Relaxed surfaces of HgMg2Te3 (Imm2)

Miller indices refer to the conventional cell with roughly a = 13.8 Å, b = 4.6 Å, c = 6.5 Å. A slab's termination, or an adsorbate's site, needn't be the most stable one. Unless it was free, the lattice is the bulk crystal's, which may come from another functional.

A (100) slab (2 Hg, 4 Mg and 6 Te atoms), relaxed in r2SCAN with the first 4 atoms held:
12
Lattice="4.6147 0 0 0 6.4717 0 0 0 25.8022" pbc="T T F"
Te 2.307 4.795 11.747
Hg 0 6.463 11.747
Te 0 1.636 14.08
Mg 2.307 3.216 14.055
Te 2.307 4.756 7.021
Mg 0 6.024 7.723
Mg 2.307 3.282 9.361
Te 0 1.691 9.45
Te 2.307 4.919 16.267
Mg 0 0.034 16.42
Hg 2.307 2.74 18.021
Te 0 1.443 18.828

A (010) slab (5 Hg, 10 Mg and 15 Te atoms), relaxed in r2SCAN:
30
Lattice="6.4717 0 0 0 13.7903 0 0 0 23.5494" pbc="T T F"
Te 1.589 6.895 6.896
Te 1.683 2.34 7.002
Te 1.683 11.45 7.002
Mg 0.325 4.602 7.707
Mg 0.325 9.188 7.707
Hg 0.411 0 7.755
Hg 2.973 6.895 9.334
Mg 3.091 2.312 9.396
Mg 3.091 11.479 9.396
Te 4.674 0 9.48
Te 4.722 4.592 9.492
Te 4.722 9.199 9.492
Hg 6.364 0 11.775
Te 1.549 2.341 11.775
Mg 6.323 4.588 11.775
Te 1.462 6.895 11.775
Mg 6.323 9.202 11.775
Te 1.549 11.449 11.775
Te 4.674 0 14.07
Te 4.722 4.592 14.057
Te 4.722 9.199 14.057
Mg 3.091 2.312 14.153
Hg 2.973 6.895 14.215
Mg 3.091 11.479 14.153
Hg 0.411 0 15.794
Mg 0.325 4.602 15.843
Mg 0.325 9.188 15.843
Te 1.683 2.34 16.547
Te 1.683 11.45 16.547
Te 1.589 6.895 16.654

A (312) slab (5 Hg, 10 Mg and 15 Te atoms), relaxed in r2SCAN with the first 6 atoms held:
30
Lattice="7.9585 0 0 -0.0444 11.2722 0 0 0 23.5733" pbc="T T F"
Mg 3.982 0.027 11.773
Te 3.934 2.823 11.788
Hg 6.624 3.778 11.786
Te 6.633 6.625 11.751
Mg 1.317 7.542 11.783
Te 1.311 10.338 11.822
Te 1.211 10.398 6.933
Te 6.443 6.635 7.034
Te 3.858 2.891 7.061
Mg 3.627 0.266 7.739
Mg 6.238 4.008 7.773
Hg 0.895 7.762 7.764
Mg 2.683 3.753 9.417
Mg 5.303 7.53 9.406
Hg 0.081 11.203 9.366
Te 0.048 2.809 9.486
Te 5.278 10.326 9.515
Te 2.678 6.557 9.556
Te 5.306 10.362 14.02
Te 0.05 2.814 14.094
Mg 2.682 3.792 14.14
Te 2.647 6.591 14.054
Mg 0.03 0.01 14.153
Hg 5.399 7.498 14.217
Hg 3.558 0.345 15.771
Mg 6.267 4.061 15.8
Mg 0.947 7.802 15.828
Te 3.861 2.994 16.525
Te 1.133 10.433 16.539
Te 6.548 6.654 16.628

A (310) slab (10 Hg, 20 Mg and 30 Te atoms), relaxed in r2SCAN:
60
Lattice="6.4717 0 0 0 19.5405 0 0 0 30.6175" pbc="T T F"
Hg 6.405 16.332 8.544
Te 4.899 1.337 8.677
Te 1.484 5.004 8.675
Te 1.818 11.447 8.743
Te 4.579 14.428 8.7
Te 1.849 18.131 8.76
Te 4.789 8.075 8.865
Hg 3.133 3.123 9.785
Mg 6.462 9.866 9.926
Mg 6.396 3.202 9.968
Hg 0.176 13.166 10.208
Mg 6.409 6.51 10.448
Mg 3.256 9.741 10.414
Mg 3.2 16.257 10.38
Mg 6.466 19.418 10.473
Te 1.544 1.647 12.012
Te 4.858 4.719 12.003
Te 4.915 11.376 12.022
Te 1.562 8.184 12.064
Te 1.637 14.716 12.118
Te 4.851 17.787 12.063
Mg 3.215 6.421 13.528
Mg 3.239 12.996 13.607
Mg 6.438 3.186 13.72
Mg 6.443 16.246 13.732
Hg 3.282 19.478 13.686
Hg 6.397 9.773 13.86
Te 1.632 4.84 15.233
Te 4.736 8.004 15.287
Te 1.664 11.444 15.336
Te 4.9 14.522 15.281
Te 1.5 17.961 15.331
Te 4.868 1.585 15.384
Hg 3.161 16.193 16.758
Mg 3.202 3.239 16.898
Hg 0.046 6.487 16.932
Mg 3.208 9.719 16.885
Mg 0.003 12.97 17.011
Mg 6.451 0.004 17.089
Te 4.873 11.25 18.499
Te 1.622 1.706 18.614
Te 4.78 4.778 18.605
Te 1.616 8.178 18.555
Te 1.679 14.59 18.595
Te 4.797 17.781 18.553
Mg 3.23 6.548 20.144
Mg 6.436 9.708 20.237
Mg 0.02 16.225 20.204
Mg 3.173 19.455 20.17
Hg 3.412 12.799 20.409
Mg 3.16 3.223 20.65
Mg 3.227 16.1 20.691
Hg 6.369 3.302 20.832
Te 1.553 17.89 21.753
Te 4.72 1.421 21.942
Te 1.663 5.087 21.941
Te 5.085 7.835 21.857
Te 1.343 11.537 21.917
Te 5.054 14.518 21.875
Hg 3.169 9.634 22.074
